Relaxed crystal structures

TaBO4 (I41/a), relaxed in r2SCANh:
{"group": "I4_1/a", "origin": 2, "cell": {"a": 4.381, "c": 10.083}, "sites": [["Ta", "4a", 0, 0.25, 0.125], ["B", "4b", 0, 0.25, 0.625], ["O", "16f", 0.1535, -0.0044, 0.6978]]}
